Relaxed structures: ScZn3GaO6

In ScZn3GaO6, every Ga atom was replaced by Al or In. Each began in the structure of ScZn3GaO6, and the atoms and the lattice relaxed within its symmetry.

ScZn3GaO6 (R3m), relaxed in r2SCAN:
{"group": "R3m", "cell": {"a": 3.256, "c": 41.267}, "sites": [["Ga", "3a", 0, 0, 0.3968], ["O", "3a", 0, 0, 0.0636], ["O", "3a", 0, 0, 0.1744], ["O", "3a", 0, 0, 0.349], ["O", "3a", 0, 0, 0.4448], ["O", "3a", 0, 0, 0.5703], ["O", "3a", 0, 0, 0.953], ["Sc", "3a", 0, 0, 0.2616], ["Zn", "3a", 0, 0, 0.0003], ["Zn", "3a", 0, 0, 0.1266], ["Zn", "3a", 0, 0, 0.5229]]}

ScZn3GaO6 (R3m), relaxed in PBEsol:
{"group": "R3m", "cell": {"a": 3.253, "c": 41.217}, "sites": [["Ga", "3a", 0, 0, 0.3968], ["O", "3a", 0, 0, 0.0635], ["O", "3a", 0, 0, 0.1745], ["O", "3a", 0, 0, 0.3487], ["O", "3a", 0, 0, 0.445], ["O", "3a", 0, 0, 0.5705], ["O", "3a", 0, 0, 0.9528], ["Sc", "3a", 0, 0, 0.2616], ["Zn", "3a", 0, 0, 0], ["Zn", "3a", 0, 0, 0.1268], ["Zn", "3a", 0, 0, 0.5231]]}

ScZn3GaO6 (R3m), relaxed in r2SCAN+D3(BJ)-ATM:
{"group": "R3m", "cell": {"a": 3.25, "c": 41.177}, "sites": [["Ga", "3a", 0, 0, 0.6032], ["O", "3a", 0, 0, 0.047], ["O", "3a", 0, 0, 0.4297], ["O", "3a", 0, 0, 0.5552], ["O", "3a", 0, 0, 0.651], ["O", "3a", 0, 0, 0.8256], ["O", "3a", 0, 0, 0.9364], ["Sc", "3a", 0, 0, 0.7384], ["Zn", "3a", 0, 0, 0.4772], ["Zn", "3a", 0, 0, 0.8734], ["Zn", "3a", 0, 0, 0.9997]]}

ScZn3AlO6 (R3m), relaxed in r2SCAN+D3(BJ)-ATM:
{"group": "R3m", "cell": {"a": 3.209, "c": 41.05}, "sites": [["Al", "3a", 0, 0, 0.6032], ["O", "3a", 0, 0, 0.0461], ["O", "3a", 0, 0, 0.4297], ["O", "3a", 0, 0, 0.5572], ["O", "3a", 0, 0, 0.6491], ["O", "3a", 0, 0, 0.8266], ["O", "3a", 0, 0, 0.9365], ["Sc", "3a", 0, 0, 0.7379], ["Zn", "3a", 0, 0, 0.4773], ["Zn", "3a", 0, 0, 0.8744], ["Zn", "3a", 0, 0, 0.9986]]}

ScZn3InO6 (R3m), relaxed in r2SCAN:
{"group": "R3m", "cell": {"a": 3.384, "c": 41.535}, "sites": [["In", "3a", 0, 0, 0.6032], ["O", "3a", 0, 0, 0.0498], ["O", "3a", 0, 0, 0.4297], ["O", "3a", 0, 0, 0.55], ["O", "3a", 0, 0, 0.6556], ["O", "3a", 0, 0, 0.8228], ["O", "3a", 0, 0, 0.935], ["Sc", "3a", 0, 0, 0.7402], ["Zn", "3a", 0, 0, 0.0032], ["Zn", "3a", 0, 0, 0.4769], ["Zn", "3a", 0, 0, 0.8703]]}

ScZn3InO6 (R3m), relaxed in PBEsol:
{"group": "R3m", "cell": {"a": 3.379, "c": 41.428}, "sites": [["In", "3a", 0, 0, 0.3967], ["O", "3a", 0, 0, 0.0655], ["O", "3a", 0, 0, 0.1774], ["O", "3a", 0, 0, 0.3441], ["O", "3a", 0, 0, 0.4502], ["O", "3a", 0, 0, 0.5705], ["O", "3a", 0, 0, 0.95], ["Sc", "3a", 0, 0, 0.2597], ["Zn", "3a", 0, 0, 0.1297], ["Zn", "3a", 0, 0, 0.5232], ["Zn", "3a", 0, 0, 0.9965]]}

ScZn3InO6 (R3m), relaxed in r2SCAN+D3(BJ)-ATM:
{"group": "R3m", "cell": {"a": 3.378, "c": 41.412}, "sites": [["In", "3a", 0, 0, 0.6032], ["O", "3a", 0, 0, 0.0498], ["O", "3a", 0, 0, 0.4297], ["O", "3a", 0, 0, 0.5499], ["O", "3a", 0, 0, 0.6556], ["O", "3a", 0, 0, 0.8228], ["O", "3a", 0, 0, 0.9348], ["Sc", "3a", 0, 0, 0.7403], ["Zn", "3a", 0, 0, 0.0032], ["Zn", "3a", 0, 0, 0.477], ["Zn", "3a", 0, 0, 0.8703]]}

ScZn3InO6 (R3m), held on the lattice of ScZn3GaO6, relaxed in r2SCAN:
{"group": "R3m", "cell": {"a": 3.256, "c": 41.267}, "sites": [["In", "3a", 0, 0, 0.3961], ["O", "3a", 0, 0, 0.0692], ["O", "3a", 0, 0, 0.1772], ["O", "3a", 0, 0, 0.3446], ["O", "3a", 0, 0, 0.4503], ["O", "3a", 0, 0, 0.5695], ["O", "3a", 0, 0, 0.9502], ["Sc", "3a", 0, 0, 0.2586], ["Zn", "3a", 0, 0, 0.1297], ["Zn", "3a", 0, 0, 0.5222], ["Zn", "3a", 0, 0, 0.9957]]}

ScZn3InO6 (R3m), held on the lattice of ScZn3GaO6, relaxed in PBEsol:
{"group": "R3m", "cell": {"a": 3.253, "c": 41.217}, "sites": [["In", "3a", 0, 0, 0.3956], ["O", "3a", 0, 0, 0.071], ["O", "3a", 0, 0, 0.1775], ["O", "3a", 0, 0, 0.3443], ["O", "3a", 0, 0, 0.4507], ["O", "3a", 0, 0, 0.5695], ["O", "3a", 0, 0, 0.9498], ["Sc", "3a", 0, 0, 0.2582], ["Zn", "3a", 0, 0, 0.1297], ["Zn", "3a", 0, 0, 0.5221], ["Zn", "3a", 0, 0, 0.9951]]}

ScZn3InO6 (R3m), held on the lattice of ScZn3GaO6, relaxed in r2SCAN+D3(BJ)-ATM:
{"group": "R3m", "cell": {"a": 3.25, "c": 41.178}, "sites": [["In", "3a", 0, 0, 0.604], ["O", "3a", 0, 0, 0.0499], ["O", "3a", 0, 0, 0.4306], ["O", "3a", 0, 0, 0.5496], ["O", "3a", 0, 0, 0.6554], ["O", "3a", 0, 0, 0.8228], ["O", "3a", 0, 0, 0.9304], ["Sc", "3a", 0, 0, 0.7415], ["Zn", "3a", 0, 0, 0.0044], ["Zn", "3a", 0, 0, 0.4779], ["Zn", "3a", 0, 0, 0.8703]]}
